Relaxed point defects in AgAlTeS (Cc)

Each is one defect in a periodic cell, named by the atoms that it adds and removes. Nearby atoms may have rearranged, and its site needn't be the most stable one. Unless it was free, the lattice is the bulk crystal's, which may come from another functional.

One S vacancy (Ag12Al12S11Te12, charge +2), loosely relaxed in r2SCAN+rVV10:
47
Lattice="4.005 8.5352 -5.5543 -4.005 8.5352 5.5543 8.7496 -4.2676 5.5734" pbc="T T T"
Te 4.353 7.389 -4.029
Al 6.626 7.554 -2.747
Te 2.535 9.511 -1.521
Te 6.684 5.327 -1.44
S 2.302 5.032 -1.314
S 6.418 9.254 -1.269
S 2.041 13.666 -1.29
Al 0.434 5.943 -0.585
Ag 0.158 9.903 -0.166
Al 8.841 5.157 -0.003
Ag 4.389 5.702 0.001
Al 4.626 9.46 0.091
Al 0.242 13.789 0.099
Te 4.659 3.206 1.262
Te 8.92 7.456 1.255
S 8.656 3.415 1.424
Te 0.298 7.489 1.421
Te 4.593 11.68 1.356
S 0.126 11.926 1.377
S 4.418 7.693 1.47
Al 6.784 3.406 2.724
Al -1.695 11.843 2.714
Al 6.794 11.882 2.735
Ag 10.63 2.766 2.836
Ag 6.588 7.27 2.787
Al 2.573 7.616 2.761
Ag 2.205 11.448 2.764
Ag 2.96 2.875 3.312
Al 10.306 7.444 3.372
Te 6.876 1.152 4.069
S 6.578 13.69 4.099
S 6.657 5.146 4.18
Te 2.577 5.425 4.16
S 2.397 9.373 4.184
Te -1.546 9.71 4.164
Te 6.873 9.704 4.159
Ag 4.533 1.44 5.539
Al 4.82 5.255 5.528
Ag 4.483 9.867 5.527
Ag 0.2 5.552 5.576
Al 0.62 9.462 5.574
Te 4.878 7.45 6.911
S 0.368 7.682 6.943
S 4.626 3.484 6.956
Ag 2.483 7.238 8.239
Ag 6.616 3.016 8.459
Ag 4.775 4.869 10.638

One S vacancy (Ag12Al12S11Te12, charge -2), relaxed in r2SCAN+rVV10:
47
Lattice="4.005 8.5352 -5.5543 -4.005 8.5352 5.5543 8.7496 -4.2676 5.5734" pbc="T T T"
Te 4.428 7.678 -4.284
Al 6.567 7.685 -2.764
Al 2.675 11.825 -2.486
S 2.266 5.258 -1.702
Te 6.683 5.453 -1.383
S 6.392 9.446 -1.368
S 2.078 13.717 -1.225
Te 2.282 9.606 -1.067
Al 0.582 4.73 -0.219
Ag 0.302 2.162 -0.003
Al 8.897 5.256 0.035
Ag 4.215 5.362 -0.026
Al 4.625 9.367 0.034
Al 0.301 13.868 0.104
Ag -0.174 9.568 0.246
Te 0.417 7.03 1.339
S 0.191 11.948 1.337
S 8.6 3.415 1.363
S 4.426 7.564 1.426
Te 4.686 11.616 1.412
Te 4.487 3.038 1.495
Te 9.117 7.34 1.56
Ag 0.921 3.731 2.17
Al 6.782 3.297 2.741
Ag 10.796 3.266 2.699
Al -1.598 11.875 2.692
Ag 6.517 -1.24 2.849
Ag 6.588 7.254 2.757
Al 2.562 7.525 2.756
Ag 2.276 11.549 2.803
Al 6.858 11.912 2.829
Te -1.536 9.623 4.021
Te 2.628 5.276 4.074
S 2.384 9.345 4.144
Te 6.966 1.155 4.193
S 6.627 5.087 4.171
Te 6.893 9.692 4.196
S 6.744 13.684 4.256
Al 4.803 5.108 5.517
Ag 4.518 1.062 5.57
Ag 0.281 5.515 5.56
Al 0.587 9.446 5.55
Ag 4.483 9.775 5.566
S 4.622 3.343 6.941
Te 4.9 7.322 6.904
S 0.393 7.662 6.966
Ag 6.751 2.885 8.3

One S vacancy (Ag12Al12S11Te12, charge +1, atomic moments summing to 0.5 μB), loosely relaxed in r2SCAN+rVV10:
47
Lattice="4.005 8.5352 -5.5543 -4.005 8.5352 5.5543 8.7496 -4.2676 5.5734" pbc="T T T"
Te 4.334 7.355 -4.058
Al 6.604 7.543 -2.772
Ag 1.913 7.101 -2.649
Te 2.566 9.555 -1.56
Te 6.669 5.311 -1.466
S 2.284 5.036 -1.265
S 6.419 9.237 -1.294
S 2.027 13.65 -1.332
Al 0.458 6.047 -0.596
Ag 0.126 9.931 -0.098
Al 8.824 5.167 -0.021
Ag 4.397 5.718 0.009
Al 4.592 9.407 0.044
Al 0.265 13.738 0.069
Te 9.157 7.46 1.116
Te 4.665 3.191 1.262
Te 4.613 11.662 1.285
S 8.671 3.417 1.41
Te 0.311 7.517 1.47
S 4.499 7.689 1.512
S 0.15 11.958 1.489
Ag 6.509 -1.265 2.711
Al 6.796 3.403 2.704
Ag 6.861 7.29 2.709
Al 6.784 11.854 2.693
Al 2.62 7.604 2.751
Ag 2.288 11.407 2.762
Al -1.691 11.866 2.758
Ag 2.902 2.872 3.282
Al 9.803 7.4 3.627
S 6.541 13.662 4.042
Te 6.9 1.187 4.074
S 6.627 5.148 4.136
Te 6.868 9.7 4.14
Te 2.57 5.424 4.18
S 2.395 9.343 4.197
Te -1.578 9.718 4.195
Ag 8.72 -3.638 5.098
Ag 4.494 1.431 5.527
Al 4.825 5.245 5.514
Ag 0.138 5.562 5.539
Ag 4.493 9.855 5.527
Al 0.608 9.446 5.574
S 4.639 3.474 6.942
Te 4.896 7.441 6.915
S 0.378 7.668 6.951
Ag 6.607 3.027 8.518

One S vacancy (Ag12Al12S11Te12, charge -1, atomic moments summing to 0.5 μB), relaxed in r2SCAN+rVV10:
47
Lattice="4.005 8.5352 -5.5543 -4.005 8.5352 5.5543 8.7496 -4.2676 5.5734" pbc="T T T"
Te 4.449 7.578 -4.296
Ag 2.085 7.403 -2.876
Al 6.571 7.655 -2.753
Al 2.608 11.808 -2.654
S 2.23 5.194 -1.591
S 6.389 9.456 -1.401
Te 6.676 5.443 -1.348
S 2.124 13.673 -1.336
Te 2.368 9.615 -1.218
Al 0.519 4.849 -0.106
Al 8.908 5.21 0.023
Ag 4.231 5.347 0.029
Al 4.649 9.384 0.031
Al 0.341 13.793 0.034
Ag 0.197 2.173 0.203
Te 0.407 7.167 1.321
S 0.187 11.927 1.348
S 8.632 3.385 1.376
S 4.414 7.586 1.422
Te 4.687 11.621 1.419
Te 4.498 3.024 1.547
Te 9.085 7.349 1.492
Ag 1.058 3.723 2.246
Al 6.815 3.275 2.749
Al -1.627 11.87 2.69
Ag 6.514 -1.289 2.818
Ag -1.967 7.255 2.768
Ag 6.577 7.254 2.773
Al 2.56 7.568 2.758
Ag 2.276 11.569 2.816
Al 6.879 11.909 2.825
Te 2.605 5.314 4.081
Te -1.661 9.69 4.141
Te 6.966 1.101 4.199
S 6.633 5.075 4.154
S 2.331 9.368 4.153
Te 6.903 9.678 4.178
S 6.768 13.676 4.27
Ag 4.499 1.127 5.544
Al 4.815 5.099 5.511
Ag 4.466 9.783 5.525
Ag 0.25 5.501 5.579
Al 0.544 9.447 5.577
Ag 8.668 5.398 5.675
S 4.643 3.341 6.937
Te 4.886 7.333 6.875
S 0.385 7.641 6.967

One Te vacancy (Ag12Al12S12Te11, charge +2), loosely relaxed in r2SCAN+rVV10:
47
Lattice="4.005 8.5352 -5.5543 -4.005 8.5352 5.5543 8.7496 -4.2676 5.5734" pbc="T T T"
Te 4.329 7.459 -4.061
Al 6.605 7.58 -2.767
S 2.219 5.018 -1.442
Te 6.723 5.369 -1.441
S 6.406 9.433 -1.444
S 2.186 13.664 -1.225
Al 0.39 5.199 -0.146
Ag 4.348 5.366 -0.076
Ag 0.113 1.29 0
Al 8.89 5.21 -0.03
Al 0.295 13.802 0.062
Al 5.368 9.317 0.507
Te 0.505 7.448 1.197
S 4.272 7.553 1.247
S 0.073 3.494 1.328
S 0.182 11.912 1.341
Te 4.566 3.049 1.387
S 8.562 3.495 1.427
Te 4.674 11.602 1.425
Te 8.825 7.299 1.581
Ag 10.555 2.511 2.425
Ag -1.835 7.059 2.631
Ag 2.153 3.055 2.744
Al -1.634 11.75 2.728
Ag 6.492 -1.203 2.818
Al 6.739 3.379 2.782
Ag 6.274 7.475 2.768
Al 2.586 7.635 2.811
Ag 2.23 11.468 2.784
Al 6.877 11.958 2.823
S 6.517 5.23 4.084
Te 2.617 5.404 4.134
Te -1.584 9.524 4.075
Te 6.852 1.195 4.205
S 2.441 9.395 4.214
Te 6.877 9.759 4.217
S 6.713 13.737 4.215
Al 0.586 9.403 5.537
Al 4.788 5.186 5.566
Ag 0.333 5.548 5.614
Ag 4.425 1.138 5.685
Ag 8.413 5.536 5.67
Ag 4.52 9.823 5.7
S 4.665 3.378 6.964
Te 4.884 7.37 6.965
S 0.392 7.652 6.971
Al 6.951 -0.051 7.884

One Te vacancy (Ag12Al12S12Te11, charge -2), loosely relaxed in r2SCAN+rVV10:
47
Lattice="4.005 8.5352 -5.5543 -4.005 8.5352 5.5543 8.7496 -4.2676 5.5734" pbc="T T T"
Te 4.25 7.54 -4.146
Al 6.531 7.655 -2.828
Al 2.126 11.784 -2.512
Ag 3.066 7.371 -1.614
Te 6.563 5.378 -1.502
S 1.973 13.866 -1.462
S 6.396 9.355 -1.351
S 2.073 5.041 -1.348
Ag 2.198 9.84 -1.017
Al 4.435 8.975 -0.139
Al 0.277 5.224 0.049
Al 8.706 5.207 0.015
Al 0.249 13.851 0.011
Ag 4.312 5.507 0.155
Te 0.495 7.64 1.082
Te 4.54 11.439 1.181
Te 8.81 7.438 1.337
S 0.067 11.981 1.276
Te 4.534 3.054 1.44
S 8.604 3.463 1.446
S -0.07 3.494 1.482
S 4.562 7.568 1.719
Ag 2.184 11.481 2.608
Al 2.554 7.565 2.738
Al -1.691 11.911 2.681
Al 6.651 11.85 2.696
Ag 6.461 -1.282 2.759
Ag 2.041 2.942 2.786
Al 6.79 3.355 2.785
Ag 6.702 7.155 3.07
Te 6.865 1.119 4.141
S 2.29 9.385 4.132
Te -1.723 9.708 4.112
S 6.485 13.636 4.129
Te 2.5 5.39 4.179
Te 6.799 9.734 4.189
S 6.651 4.994 4.321
Al 4.759 5.177 5.51
Al 0.486 9.444 5.5
Ag 8.606 -2.845 5.553
Ag 4.499 1.334 5.58
Ag 0.049 5.427 5.564
Ag 4.372 9.907 5.566
Te 4.833 7.411 6.872
S 0.322 7.642 6.886
S 4.535 3.455 6.98
Ag 6.894 3.109 8.144

One Te vacancy (Ag12Al12S12Te11, charge +1, atomic moments summing to 0.5 μB), loosely relaxed in r2SCAN+rVV10:
47
Lattice="4.005 8.5352 -5.5543 -4.005 8.5352 5.5543 8.7496 -4.2676 5.5734" pbc="T T T"
Te 4.315 7.476 -4.054
Al 6.601 7.608 -2.777
Te 6.722 5.37 -1.484
S 2.182 5.011 -1.441
S 2.226 13.539 -1.101
Al 0.361 5.207 -0.115
Ag 4.346 5.403 -0.108
Ag 0.113 1.326 0.019
Al 8.862 5.197 -0.024
Al 0.338 13.799 0.089
Al 5.551 9.284 0.594
Te 0.545 7.511 1.15
S 4.292 7.563 1.237
S 0.034 3.511 1.345
Te 4.538 3.077 1.357
S 8.518 3.45 1.407
Te 4.689 11.575 1.388
S 0.144 11.916 1.375
Te 8.912 7.161 1.685
Ag 10.53 2.538 2.442
Ag -1.823 7.075 2.582
Ag 2.108 3.028 2.721
Ag 6.337 7.497 2.71
Ag 2.246 11.449 2.746
Al -1.671 11.739 2.745
Al 6.699 3.365 2.776
Al 2.594 7.648 2.78
Al 6.852 11.948 2.811
Ag 6.487 -1.218 2.856
S 2.438 0.905 4.108
S 6.487 5.228 4.069
Te 2.597 5.407 4.095
Te -1.597 9.499 4.074
Te 6.817 1.202 4.217
S 2.438 9.392 4.213
Te 6.911 9.747 4.228
S 6.695 13.71 4.227
Al 4.751 5.179 5.546
Al 0.577 9.418 5.527
Ag 0.358 5.568 5.635
Ag 8.459 5.592 5.57
Ag 4.54 9.788 5.687
Ag 4.439 1.009 5.844
S 4.614 3.388 6.933
Te 4.857 7.356 6.966
S 0.402 7.679 6.976
Al 6.919 0.22 7.812

One Te vacancy (Ag12Al12S12Te11, charge -1, atomic moments summing to 0.5 μB), loosely relaxed in r2SCAN+rVV10:
47
Lattice="4.005 8.5352 -5.5543 -4.005 8.5352 5.5543 8.7496 -4.2676 5.5734" pbc="T T T"
Te 4.277 7.517 -4.144
Al 6.553 7.633 -2.817
Al 2.19 11.784 -2.56
Ag 2.995 7.434 -1.685
Te 6.585 5.387 -1.454
S 6.35 9.36 -1.36
S 2.002 13.793 -1.428
S 2.069 5.047 -1.34
Ag 1.947 9.828 -0.915
Al 4.376 9.187 -0.174
Al 8.739 5.149 0.034
Al 0.235 13.804 0.019
Al 0.262 5.216 0.051
Ag 4.254 5.514 0.083
Te 0.479 7.652 1.064
Te 4.542 11.508 1.221
S 0.082 11.94 1.287
Te 4.569 3.074 1.416
Te 8.854 7.372 1.384
S 8.643 3.431 1.489
S -0.019 3.465 1.509
S 4.467 7.622 1.541
Ag -1.866 7.338 2.593
Al 2.54 7.6 2.727
Ag 2.183 11.496 2.66
Al 6.697 11.845 2.707
Al -1.686 11.885 2.697
Ag 6.476 -1.292 2.785
Ag 2.132 2.968 2.803
Al 6.801 3.355 2.794
Ag 6.576 7.176 2.937
S 2.318 9.394 4.142
Te -1.702 9.679 4.123
S 6.511 13.62 4.143
Te 6.842 1.118 4.168
Te 2.529 5.42 4.158
Te 6.799 9.701 4.166
S 6.647 5.048 4.273
Ag 8.623 -2.867 5.55
Al 4.779 5.183 5.511
Al 0.51 9.444 5.514
Ag 4.455 1.278 5.59
Ag 0.102 5.467 5.557
Ag 4.402 9.889 5.597
Te 4.839 7.399 6.895
S 0.347 7.649 6.913
S 4.556 3.43 6.958

One Te vacancy (Ag12Al12S12Te11, charge -3, atomic moments summing to 0.4 μB), loosely relaxed in r2SCAN+rVV10:
47
Lattice="4.005 8.5352 -5.5543 -4.005 8.5352 5.5543 8.7496 -4.2676 5.5734" pbc="T T T"
Te 4.278 7.5 -4.187
Al 6.506 7.637 -2.804
Al 2.085 11.661 -2.494
Ag 3.026 7.358 -1.681
Te 6.591 5.331 -1.533
S 1.997 13.79 -1.486
S 2.035 4.993 -1.358
S 6.32 9.34 -1.345
Ag 2.082 9.825 -0.844
Al 4.312 8.928 -0.134
Al 0.26 5.191 0.049
Al 8.71 5.245 0.01
Al 0.266 13.832 -0.028
Ag 4.343 5.613 0.126
Te 0.533 7.625 1.05
Te 4.601 11.424 1.21
Te 8.8 7.485 1.295
S 0.054 11.977 1.27
Te 4.524 3.099 1.407
S 8.591 3.488 1.433
S -0.075 3.489 1.519
S 4.587 7.59 1.775
Ag 2.19 11.391 2.52
Ag -1.793 7.318 2.563
Al 2.572 7.583 2.743
Al -1.711 11.891 2.674
Al 6.677 11.982 2.707
Ag 6.444 -1.272 2.752
Ag 2.055 2.934 2.811
Al 6.778 3.369 2.766
Ag 6.75 7.188 3.09
Te 6.847 1.138 4.137
Te -1.712 9.672 4.089
Te 2.492 5.397 4.184
S 2.291 9.386 4.16
Te 6.826 9.799 4.16
S 6.559 13.72 4.224
S 6.647 5.007 4.304
Ag 4.435 1.389 5.529
Al 4.757 5.177 5.501
Al 0.479 9.451 5.515
Ag 4.417 9.927 5.548
Ag 8.683 -2.835 5.614
Ag 0.033 5.372 5.609
Te 4.824 7.417 6.851
S 0.3 7.645 6.894
S 4.593 3.475 6.989

One Ag vacancy (Ag11Al12S12Te12, charge -1), loosely relaxed in r2SCAN+rVV10:
47
Lattice="4.005 8.5352 -5.5543 -4.005 8.5352 5.5543 8.7496 -4.2676 5.5734" pbc="T T T"
Te 4.423 7.509 -4.35
Ag 2.12 7.263 -2.873
Al 6.551 7.587 -2.848
Al 2.377 11.896 -2.841
S 2.119 5.172 -1.405
Te 6.644 5.411 -1.406
S 6.382 9.368 -1.414
Te 2.392 9.678 -1.446
S 2.117 13.656 -1.408
Al 0.335 5.183 0.025
Al 8.884 5.172 -0.046
Ag 4.229 5.509 -0.01
Al 4.577 9.447 -0.038
Ag 0.022 9.81 -0.013
Al 0.34 13.731 0.032
S 0.139 3.362 1.326
Te 4.661 11.651 1.346
Te 4.669 3.112 1.385
S 8.659 3.412 1.394
Te 0.368 7.415 1.404
Te 8.904 7.375 1.354
S 4.38 7.667 1.377
S 0.134 11.926 1.417
Ag 2.215 2.978 2.733
Ag 6.526 -1.354 2.831
Al 6.857 3.34 2.775
Ag 6.511 7.243 2.762
Al 2.582 7.615 2.774
Ag 2.277 11.527 2.779
Al -1.657 11.849 2.833
Al 6.835 11.882 2.804
Ag -2 7.408 2.903
Te 6.912 1.138 4.149
S 6.643 5.12 4.183
Te 2.658 5.402 4.15
S 2.382 9.389 4.184
Te 6.901 9.642 4.155
S 6.722 13.616 4.229
Te -1.756 9.762 4.356
Ag 4.497 1.266 5.532
Ag 0.229 5.562 5.525
Al 0.54 9.45 5.529
Al 4.841 5.178 5.577
Ag 4.515 9.803 5.564
S 4.643 3.387 6.964
Te 4.912 7.381 6.95
S 0.418 7.673 6.963

One Al vacancy (Ag12Al11S12Te12, charge -3), loosely relaxed in r2SCAN+rVV10:
47
Lattice="4.005 8.5352 -5.5543 -4.005 8.5352 5.5543 8.7496 -4.2676 5.5734" pbc="T T T"
Te 4.326 7.478 -4.157
Al 6.538 7.65 -2.796
Ag 1.94 7.494 -2.588
S 2.165 5.192 -1.479
Te 6.631 5.396 -1.471
Te 2.495 9.908 -1.494
S 6.392 9.384 -1.353
S 2.1 13.612 -1.362
Al 4.481 9.378 -0.051
Ag 0.177 9.755 -0.076
Al 0.424 5.108 -0.002
Al 8.781 5.296 0.044
Ag 4.261 5.54 -0.027
Al 0.421 13.823 -0.015
S 0.117 3.434 1.324
Te 4.671 11.626 1.331
S 0.121 11.972 1.346
Te 4.628 3.137 1.41
S 8.613 3.413 1.371
Te 0.385 7.367 1.372
S 4.395 7.635 1.444
Te 9.105 7.31 1.506
Ag 6.639 7.237 2.617
Ag 2.114 2.957 2.698
Ag 2.256 11.492 2.691
Al -1.634 11.906 2.747
Al 6.853 3.355 2.792
Al 2.558 7.574 2.777
Al 6.808 11.847 2.781
Ag 6.51 -1.231 2.86
Ag -2.032 7.142 2.858
Te -1.588 9.678 4.097
Te 6.916 1.189 4.208
S 6.647 5.136 4.2
Te 2.609 5.388 4.199
S 2.384 9.385 4.176
Te 6.91 9.655 4.169
S 6.585 13.638 4.161
Ag 8.726 -2.896 5.531
Ag 0.104 5.581 5.54
Al 0.567 9.481 5.549
Ag 4.524 9.806 5.549
Al 4.829 5.151 5.559
Ag 4.492 1.046 5.678
Te 4.89 7.367 6.945
S 4.628 3.37 6.955
S 0.384 7.714 6.973

One Al vacancy (Ag12Al11S12Te12, charge -2, atomic moments summing to 0.6 μB), relaxed in r2SCAN+rVV10:
47
Lattice="4.005 8.5352 -5.5543 -4.005 8.5352 5.5543 8.7496 -4.2676 5.5734" pbc="T T T"
Te 4.342 7.5 -4.181
Al 6.55 7.654 -2.801
Ag 1.981 7.456 -2.659
S 2.166 5.185 -1.474
Te 6.646 5.419 -1.452
S 6.395 9.405 -1.357
Te 2.296 9.836 -1.38
S 2.117 13.6 -1.366
Al 4.505 9.443 -0.064
Al 0.423 5.075 -0.009
Al 8.809 5.26 0.043
Ag 4.26 5.533 -0.028
Al 0.419 13.825 -0.027
Ag -0.037 9.742 0.059
Te 4.659 11.656 1.328
Te 4.632 3.136 1.398
S 0.103 3.434 1.366
S 8.619 3.397 1.384
Te 0.42 7.356 1.356
S 4.408 7.67 1.395
S 0.132 11.993 1.358
Te 9.184 7.281 1.53
Ag 6.67 7.249 2.578
Ag 2.134 2.971 2.692
Ag 2.254 11.514 2.723
Al -1.642 11.902 2.744
Al 6.842 3.339 2.792
Ag -2.004 7.129 2.84
Al 2.601 7.596 2.777
Al 6.82 11.838 2.775
Ag 6.508 -1.248 2.859
Te -1.584 9.671 4.085
Te 6.911 1.171 4.219
S 6.609 5.148 4.168
Te 2.606 5.398 4.18
S 2.392 9.398 4.17
Te 6.912 9.646 4.16
S 6.605 13.624 4.162
Ag 8.743 -2.859 5.51
Ag 0.12 5.602 5.532
Al 0.572 9.478 5.543
Ag 4.527 9.802 5.549
Al 4.81 5.156 5.56
Ag 4.494 1.039 5.681
S 4.639 3.362 6.949
Te 4.885 7.371 6.944
S 0.391 7.718 6.973

One interstitial S atom (Ag12Al12S13Te12, charge -2), loosely relaxed in r2SCAN+rVV10:
49
Lattice="4.005 8.5352 -5.5543 -4.005 8.5352 5.5543 8.7496 -4.2676 5.5734" pbc="T T T"
Te 4.345 7.374 -4.165
Al 6.548 7.55 -2.829
Al 2.258 11.913 -2.774
Te 6.718 5.368 -1.415
S 6.283 9.303 -1.407
Te 2.296 9.671 -1.45
S 2.099 13.675 -1.374
S 2.164 5.141 -1.348
S 10.725 4.641 -0.746
Al 0.223 13.752 -0.082
Ag 0.127 1.387 0.025
Al 0.286 5.237 -0.048
Ag 4.321 5.547 -0.006
Al 4.478 9.398 -0.014
Al 8.804 5.151 0.152
Te 0.364 7.506 1.223
Te 4.567 3.083 1.313
Te 4.604 11.587 1.265
S 0.066 3.498 1.413
S 4.39 7.646 1.406
S 0.298 12 1.386
Te 8.788 7.374 1.463
S 8.45 3.391 1.553
Ag 2.178 2.792 2.671
Al 2.521 7.575 2.69
Al -1.569 11.985 2.68
Al 6.849 12.204 2.673
Ag 10.664 2.958 2.764
Ag 2.37 11.459 2.798
Al 6.639 3.311 2.89
Ag 6.475 7.187 3.041
Ag 7.825 -1.337 3.379
Te 2.589 5.313 3.865
Te -1.666 9.716 3.984
Te 6.857 9.767 3.978
Te 6.796 1.046 4.179
S 2.305 9.316 4.152
S 6.339 5.021 4.313
Ag 8.53 5.725 5.417
Ag 4.425 10.105 5.358
Ag 4.359 1.151 5.533
Ag 0.348 5.573 5.477
Al 0.463 9.436 5.485
Al 4.387 5.236 5.87
Te 5.291 7.686 6.567
S 4.698 3.215 6.912
S 0.242 7.735 6.874
S 2.666 5.704 7.331
Ag 6.803 2.92 8.269

One interstitial S atom (Ag12Al12S13Te12, charge -1, atomic moments summing to 0.7 μB), relaxed in r2SCAN+rVV10:
49
Lattice="4.005 8.5352 -5.5543 -4.005 8.5352 5.5543 8.7496 -4.2676 5.5734" pbc="T T T"
Te 4.331 7.4 -4.146
Al 6.546 7.584 -2.816
Al 2.284 11.924 -2.751
Te 6.71 5.392 -1.414
S 6.326 9.329 -1.379
Te 2.321 9.68 -1.436
S 2.155 5.156 -1.343
S 2.166 13.686 -1.33
S 10.734 4.869 -0.916
Al 0.276 13.788 -0.06
Al 0.303 5.267 -0.016
Ag 4.312 5.556 -0.014
Al 4.505 9.387 -0.021
Ag 0.213 1.368 0.089
Al 8.807 5.189 0.136
Te 0.364 7.532 1.244
Te 4.598 3.097 1.301
S 0.063 3.508 1.407
S 4.399 7.646 1.407
Te 4.556 11.535 1.362
S 0.223 12.003 1.363
S 8.502 3.406 1.509
Te 8.805 7.389 1.492
Ag 2.175 2.717 2.591
Al 6.832 12.161 2.633
Ag -1.933 7.172 2.723
Al 2.529 7.603 2.694
Al -1.581 11.984 2.723
Ag 10.666 2.975 2.784
Al 6.682 3.329 2.849
Ag 2.246 11.489 2.833
Ag 6.456 7.237 3.008
Ag 7.398 -1.489 3.391
Te 2.599 5.276 3.768
Te -1.637 9.712 3.994
Te 6.879 9.781 4.057
Te 6.84 1.079 4.168
S 2.344 9.329 4.17
S 6.384 5.055 4.28
Ag 8.561 5.71 5.413
Ag 4.47 9.993 5.44
Ag 4.426 1.153 5.545
Ag 0.425 5.485 5.523
Al 0.489 9.443 5.486
Al 4.45 5.165 5.722
Te 5.097 7.601 6.775
S 4.721 3.23 6.938
S 0.226 7.74 6.87
S 2.59 5.637 7.073

One interstitial S atom (Ag12Al12S13Te12, charge -3, atomic moments summing to 0.5 μB), loosely relaxed in r2SCAN+rVV10:
49
Lattice="4.005 8.5352 -5.5543 -4.005 8.5352 5.5543 8.7496 -4.2676 5.5734" pbc="T T T"
Te 4.355 7.363 -4.16
Al 6.551 7.564 -2.83
Al 2.256 11.89 -2.721
S 2.252 5.16 -1.389
Te 6.748 5.378 -1.425
S 6.274 9.295 -1.376
Te 2.266 9.663 -1.378
S 2.048 13.662 -1.339
S 10.729 4.541 -0.638
Ag 0.094 1.486 0.018
Ag 4.362 5.643 -0.038
Al 4.471 9.445 0.013
Al 0.177 13.71 -0.033
Al 8.811 5.163 0.171
Te 0.351 7.234 1.089
Te 4.538 3.142 1.233
Te 4.651 11.655 1.289
S 4.36 7.688 1.427
S 0.237 11.933 1.403
Te 8.814 7.4 1.455
S 8.405 3.406 1.558
S 0.109 3.473 1.585
Ag -1.895 7.124 2.637
Al 2.427 7.537 2.623
Al -1.663 11.94 2.722
Al 6.895 12.283 2.737
Ag 2.283 2.826 2.763
Ag 10.64 2.988 2.759
Ag 2.355 11.478 2.754
Al 6.572 3.352 2.886
Ag 6.481 7.218 3.014
Ag 8.191 -1.205 3.38
Te 6.866 9.791 3.945
Te 6.646 1.059 4.043
Te 2.568 5.347 3.956
Te -1.666 9.623 3.978
S 2.276 9.302 4.087
S 6.31 5.07 4.287
Al 8.98 0.508 5.238
Ag 4.383 10.175 5.288
Ag 8.503 5.525 5.549
Ag 0.265 5.611 5.48
Al 0.465 9.437 5.459
Ag 4.353 1.212 5.561
Al 4.382 5.31 5.92
Te 5.363 7.738 6.398
S 4.698 3.27 6.924
S 0.266 7.752 6.888
S 2.782 5.825 7.5

One interstitial Te atom (Ag12Al12S12Te13, charge -2), loosely relaxed in r2SCAN+rVV10:
49
Lattice="4.005 8.5352 -5.5543 -4.005 8.5352 5.5543 8.7496 -4.2676 5.5734" pbc="T T T"
Te 4.291 7.326 -4.471
Al 6.389 7.42 -2.947
Al 2.268 11.792 -2.924
S 5.958 9.141 -1.654
Te 2.212 9.614 -1.494
S 2.239 5.156 -1.35
Te 6.472 5.313 -1.429
S 2.071 13.511 -1.43
Al 0.169 13.624 -0.18
Al 8.693 5.15 -0.072
Al 4.396 9.434 -0.098
Al 0.41 5.157 -0.009
Ag 4.245 5.488 0.179
Te 8.763 7.328 1.323
S -0.001 11.942 1.337
S 0.17 3.344 1.374
S 8.58 3.473 1.445
Te 0.312 7.399 1.363
S 4.234 7.712 1.377
Te 4.478 11.601 1.36
Te 4.659 3.11 1.563
Al 7.019 11.838 2.419
Ag 10.792 2.925 2.698
Ag 2.091 11.504 2.676
Ag 6.345 7.247 2.759
Al 2.478 7.731 2.816
Al -1.779 11.917 2.768
Al 6.849 3.388 2.918
Ag 2.214 3.03 2.97
Ag -1.921 7.224 2.979
Te 7.144 1.013 3.97
Te 6.799 9.699 3.959
S 6.403 13.545 4.1
S 6.56 5.191 4.234
Te 2.616 5.59 4.177
S 2.361 9.505 4.215
Te -1.505 9.825 4.335
Ag 8.538 -2.927 5.37
Ag 0.209 5.443 5.501
Ag 4.541 9.985 5.524
Te 3.878 2.544 5.569
Ag 8.666 5.548 5.558
Al 4.802 4.991 5.746
Al 0.639 9.496 5.688
Ag 6.036 1.235 6.48
Te 4.883 7.572 6.766
S 0.308 7.615 6.943
S 4.946 4.511 7.988
Ag 2.495 7.069 8.193

One interstitial Te atom (Ag12Al12S12Te13, charge -1, atomic moments summing to 0.7 μB), relaxed in r2SCAN+rVV10:
49
Lattice="4.005 8.5352 -5.5543 -4.005 8.5352 5.5543 8.7496 -4.2676 5.5734" pbc="T T T"
Te 4.302 7.336 -4.384
Al 6.424 7.489 -2.89
Al 2.272 11.782 -2.898
S 6.038 9.253 -1.585
Te 2.238 9.599 -1.49
S 2.239 5.109 -1.369
Te 6.507 5.364 -1.404
S 2.073 13.493 -1.394
Al 8.738 5.144 -0.069
Al 4.404 9.478 -0.059
Al 0.177 13.656 -0.145
Al 0.412 5.143 -0.036
Ag 4.247 5.514 0.163
Te 8.803 7.336 1.302
Te 0.363 7.419 1.276
S -0.008 11.932 1.321
S 0.148 3.353 1.366
S 8.59 3.432 1.41
S 4.275 7.733 1.385
Te 4.421 11.653 1.396
Te 4.617 3.115 1.533
Al 6.889 11.844 2.511
Ag 10.756 2.897 2.726
Ag 6.397 7.233 2.726
Ag 2.037 11.549 2.729
Al -1.778 11.887 2.739
Al 2.488 7.744 2.781
Ag 2.179 3.083 2.928
Al 6.838 3.357 2.856
Ag -1.685 7.18 3.044
Te 7.102 1.02 3.996
Te 6.793 9.674 3.99
Te 2.576 5.592 4.149
S 6.479 13.56 4.103
S 6.546 5.157 4.184
S 2.315 9.506 4.197
Te -1.571 9.775 4.283
Ag 8.579 -2.957 5.421
Ag 0.195 5.507 5.529
Ag 8.646 5.583 5.49
Ag 4.489 9.912 5.51
Te 3.839 2.54 5.606
Al 4.77 5.057 5.651
Al 0.586 9.502 5.661
Ag 6.06 1.293 6.538
Te 4.84 7.502 6.801
S 0.306 7.649 6.957
S 4.998 4.211 7.815
Ag 2.468 7.098 8.229
